Relaxed structures: Pm-3n V3Sn(100) on Pm-3m HfRu(100)

2 cells of V3Sn(100) on 5 of HfRu(100), with [01-1] along [012]; the film is strained by +3.3% and +3.3% in the plane and −2.5% along its normal. The learned potential PET-MAD placed the film on the substrate, for up to three pairs of terminations. DFT then relaxed up to 6 Å on each side of the interface, with the rest of the substrate held and the rest of the film rigid, and the same atoms of each slab alone.

The interface (20 Hf, 20 Ru, 10 Sn and 30 V atoms), relaxed in r2SCAN+rVV10:
80
Lattice="3.2194 6.4389 0 -6.4389 3.2194 0 0 0 38.4" pbc="T T F"
Hf -6.436 3.223 7.525
Hf -3.217 3.223 7.525
Hf 0.003 3.223 7.525
Hf -3.217 6.442 7.525
Hf 0.003 6.442 7.525
Ru -1.609 1.608 9.064
Ru -4.829 4.827 9.064
Ru -1.609 4.827 9.064
Ru 1.61 4.827 9.064
Ru -1.609 8.047 9.064
Hf -6.436 3.219 10.752
Hf -3.217 3.219 10.752
Hf 0.003 3.219 10.752
Hf -3.217 6.439 10.752
Hf 0.003 6.439 10.752
Ru -1.61 1.61 12.354
Ru -4.829 4.829 12.354
Ru -1.61 4.829 12.354
Ru 1.61 4.829 12.354
Ru -1.61 8.049 12.354
Hf -3.22 3.219 13.972
Hf 0.002 3.221 13.971
Hf -3.219 6.442 14.004
Hf 0.001 6.439 13.993
Hf -3.219 9.655 14.003
Ru -1.606 1.598 15.558
Ru -4.827 4.83 15.562
Ru -1.611 4.842 15.558
Ru 1.614 4.832 15.585
Ru -1.611 8.046 15.585
Hf -0.001 3.208 17.149
Hf -3.213 3.233 17.152
Hf 0.003 6.44 17.245
Hf -6.425 3.217 17.276
Hf -3.229 6.442 17.279
Ru -1.617 1.581 18.742
Ru -4.828 4.829 18.692
Ru -1.592 4.857 18.742
Ru 1.652 4.843 18.847
Ru -1.644 8.038 18.845
V -3.208 2.98 20.025
V -0.008 3.459 20.023
Sn 0.01 6.444 20.664
V -2.984 6.908 20.79
V -3.427 9.211 20.754
V -1.993 4.553 21.341
Sn -4.821 4.837 21.32
V -1.218 1.907 21.359
V -3.977 2.373 22.217
V 0.767 4.08 22.219
V -1.217 6.058 23.329
V 1.214 6.869 23.332
Sn -3.219 8.077 23.354
V 0.275 1.177 23.583
Sn -1.61 3.244 23.592
V -3.491 5.32 23.581
V -4.045 2.432 24.629
V 0.832 4.043 24.624
V -1.188 1.977 25.862
V -2.03 4.5 25.863
Sn -4.826 4.848 25.862
V 2.799 6.11 25.863
Sn 0.004 6.458 25.862
V -2.797 6.806 25.862
V -4.021 2.436 27.126
V 0.808 4.045 27.126
Sn -1.607 3.241 28.238
Sn -3.216 8.07 28.238
V 0.418 1.234 28.276
V -3.622 5.253 28.271
V -1.191 6.063 28.276
V 1.208 6.863 28.271
V -4.025 2.445 29.438
V 0.804 4.054 29.438
V -1.093 1.758 30.442
V -2.703 6.588 30.442
V -2.084 4.73 30.45
V 2.745 6.339 30.45
Sn -4.813 4.86 30.899
Sn 0.016 6.469 30.899

The strained slab of Pm-3n V3Sn(100) alone (10 Sn and 30 V atoms), relaxed in r2SCAN+rVV10:
40
Lattice="3.2194 6.4389 0 -6.4389 3.2194 0 0 0 24" pbc="T T F"
V -2.909 2.801 6.564
V -0.283 3.676 6.563
Sn -4.814 4.848 7.268
Sn 0.015 6.458 7.269
V -2.91 7.187 7.56
V -3.497 8.95 7.56
V -1.141 1.876 7.816
V -2.049 4.601 7.815
V -3.909 2.467 8.693
V 0.717 4.009 8.691
V 0.389 1.262 9.938
V -3.582 5.214 9.941
V -1.194 6.011 9.938
V 1.219 6.905 9.941
Sn -1.594 3.239 10.068
Sn -3.205 8.068 10.071
V -3.976 2.444 11.141
V 0.79 4.032 11.142
V -1.181 1.973 12.381
V -2.024 4.496 12.383
Sn -4.819 4.844 12.382
V 2.805 6.106 12.383
Sn 0.01 6.454 12.382
V -2.791 6.802 12.381
V -4.015 2.432 13.645
V 0.814 4.042 13.645
V 0.425 1.23 14.795
Sn -1.6 3.237 14.758
V -3.615 5.25 14.79
V -1.185 6.059 14.795
V 1.214 6.859 14.79
Sn -3.21 8.066 14.758
V -4.019 2.441 15.957
V 0.81 4.051 15.957
V -1.087 1.755 16.961
V -2.078 4.726 16.97
V 2.751 6.336 16.97
V -2.697 6.584 16.961
Sn -4.807 4.856 17.418
Sn 0.023 6.466 17.418

The interface (20 Hf, 20 Ru, 10 Sn and 30 V atoms), relaxed in r2SCAN+rVV10:
80
Lattice="3.2194 6.4389 0 -6.4389 3.2194 0 0 0 38.4" pbc="T T F"
Hf -6.436 3.223 7.483
Hf -3.217 3.223 7.483
Hf 0.003 3.223 7.483
Hf -3.217 6.442 7.483
Hf 0.003 6.442 7.483
Ru -1.609 1.608 9.022
Ru -4.829 4.827 9.022
Ru -1.609 4.827 9.022
Ru 1.61 4.827 9.022
Ru -1.609 8.047 9.022
Hf -6.436 3.219 10.71
Hf -3.217 3.219 10.71
Hf 0.003 3.219 10.71
Hf -3.217 6.439 10.71
Hf 0.003 6.439 10.71
Ru -1.61 1.61 12.312
Ru -4.829 4.829 12.312
Ru -1.61 4.829 12.312
Ru 1.61 4.829 12.312
Ru -1.61 8.049 12.312
Hf -0.002 0.002 13.936
Hf -3.218 6.435 13.935
Hf -3.219 3.213 13.954
Hf -0.001 3.225 13.954
Hf 0 6.438 13.985
Ru -1.613 1.619 15.537
Ru -4.83 4.827 15.494
Ru -1.607 4.816 15.538
Ru 1.613 4.842 15.518
Ru -1.614 8.032 15.519
Hf 0 0.037 17.127
Hf -3.221 6.396 17.125
Hf -3.24 3.156 17.202
Hf 0.021 3.279 17.204
Hf -0.001 6.438 17.325
Ru -4.827 4.825 18.612
Ru 1.793 4.956 18.652
Ru -1.803 7.911 18.662
Ru -1.491 1.693 18.76
Ru -1.729 4.739 18.767
V 0.31 0.938 20.517
Sn -3.719 2.662 20.473
Sn 0.512 3.79 20.488
V -3.509 5.526 20.499
V -1.16 6.267 20.635
V 1.163 6.623 20.633
V -3.222 8.079 21.432
V -1.621 3.273 21.874
Sn -0.803 0.792 22.948
V 1.209 2.757 22.911
V -4.444 3.743 22.875
V 0.337 5.319 22.871
V -0.356 7.622 22.892
Sn -2.441 5.725 22.95
V -1.62 3.257 24.108
V -3.228 8.086 24.125
V 0.445 1.276 25.303
Sn -4.04 2.464 25.304
Sn 0.79 4.074 25.304
V -3.692 5.265 25.303
V -1.165 6.105 25.303
V 1.137 6.875 25.303
V -1.624 3.265 26.491
V -3.233 8.095 26.491
Sn -0.819 0.85 27.608
Sn -2.429 5.679 27.608
V 1.213 2.796 27.753
V -4.465 3.735 27.756
V 0.364 5.345 27.756
V -0.396 7.625 27.753
V -1.623 3.268 28.968
V -3.232 8.097 28.968
V 0.389 1.253 29.934
V -3.629 5.279 29.938
V -1.221 6.082 29.934
V 1.201 6.889 29.938
Sn -4.035 2.46 30.244
Sn 0.795 4.07 30.244
V -1.619 3.262 30.977
V -3.229 8.091 30.977

The strained slab of Pm-3n V3Sn(100) alone (10 Sn and 30 V atoms), relaxed in r2SCAN+rVV10:
40
Lattice="3.2194 6.4389 0 -6.4389 3.2194 0 0 0 24" pbc="T T F"
Sn -4.036 2.446 6.617
Sn 0.793 4.058 6.617
V 0.612 1.314 7.127
V -3.85 5.193 7.124
V -1.006 6.141 7.124
V 0.976 6.802 7.127
V -1.62 3.249 8.056
V -3.229 8.076 8.055
V 1.208 2.81 9.205
V -4.451 3.69 9.205
V 0.378 5.302 9.206
V -0.401 7.637 9.205
Sn -0.815 0.834 9.341
Sn -2.426 5.662 9.342
V -1.62 3.247 10.446
V -3.23 8.078 10.447
V 0.448 1.257 11.679
Sn -4.037 2.445 11.68
Sn 0.792 4.055 11.68
V -3.689 5.246 11.68
V -1.162 6.086 11.679
V 1.14 6.856 11.68
V -1.621 3.247 12.867
V -3.231 8.076 12.867
Sn -0.817 0.831 13.985
Sn -2.426 5.66 13.985
V 1.216 2.777 14.129
V -4.463 3.716 14.132
V 0.367 5.326 14.132
V -0.394 7.606 14.129
V -1.62 3.249 15.344
V -3.23 8.078 15.344
V 0.391 1.234 16.31
V -3.626 5.261 16.314
V -1.218 6.063 16.31
V 1.203 6.87 16.314
Sn -4.032 2.441 16.62
Sn 0.797 4.051 16.62
V -1.616 3.243 17.353
V -3.226 8.072 17.353

The interface (20 Hf, 20 Ru, 10 Sn and 30 V atoms), relaxed in r2SCAN+rVV10:
80
Lattice="3.2194 6.4389 0 -6.4389 3.2194 0 0 0 38.4" pbc="T T F"
Ru -1.61 1.605 7.419
Ru -4.829 4.825 7.419
Ru -1.61 4.825 7.419
Ru 1.609 4.825 7.419
Ru -1.61 8.044 7.419
Hf -3.218 3.216 8.72
Hf 0.001 3.216 8.72
Hf -3.219 6.435 8.72
Hf 0.001 6.435 8.72
Hf -3.218 9.654 8.72
Ru -1.609 1.608 10.436
Ru -4.828 4.827 10.436
Ru -1.609 4.827 10.436
Ru 1.611 4.827 10.436
Ru -1.609 8.046 10.436
Hf 0 0 11.975
Hf -3.219 3.219 11.975
Hf 0 3.219 11.975
Hf -3.219 6.439 11.975
Hf 0 6.439 11.975
Ru -1.612 1.61 13.633
Ru -4.83 4.828 13.627
Ru -1.609 4.827 13.634
Ru 1.61 4.827 13.631
Ru -1.612 8.049 13.631
Hf -3.226 3.216 15.212
Hf 0.003 3.22 15.213
Hf -3.22 6.442 15.204
Hf -0.002 6.438 15.197
Hf 3.217 6.433 15.203
Ru -1.614 1.621 16.842
Ru -4.832 4.827 16.813
Ru -1.611 4.814 16.845
Ru 1.597 4.829 16.85
Ru -1.603 8.045 16.85
Hf -0.019 0.064 18.413
Hf -3.21 6.371 18.415
Hf -0.002 6.438 18.402
Hf -3.192 3.211 18.492
Hf -0.037 3.222 18.496
V 1.703 4.591 20.086
V -1.713 8.285 20.088
Sn -4.832 4.827 20.733
V -1.426 2.105 20.901
V -1.803 4.339 20.883
V 2.819 6.193 21.328
Sn -0.008 6.439 21.287
V -2.842 6.696 21.337
V -4.079 2.452 22.327
V 0.819 3.976 22.317
V 0.397 1.214 23.395
V -3.658 5.244 23.405
Sn -1.631 3.232 23.453
V -1.34 6.004 23.612
V 1.296 6.903 23.619
Sn -3.245 8.059 23.605
V -4.026 2.412 24.648
V 0.767 4.04 24.652
V -1.218 1.962 25.911
V -2.06 4.485 25.912
Sn -4.856 4.833 25.911
V 2.769 6.095 25.912
Sn -0.026 6.443 25.911
V -2.827 6.791 25.911
V -4.051 2.421 27.174
V 0.778 4.03 27.174
V 0.389 1.219 28.325
Sn -1.637 3.226 28.287
V -3.651 5.238 28.319
V -1.221 6.048 28.325
V 1.178 6.848 28.319
Sn -3.246 8.055 28.287
V -4.055 2.43 29.486
V 0.774 4.04 29.486
V -1.123 1.744 30.49
V -2.114 4.715 30.499
V 2.715 6.324 30.499
V -2.733 6.573 30.49
Sn -4.843 4.845 30.948
Sn -0.014 6.454 30.948
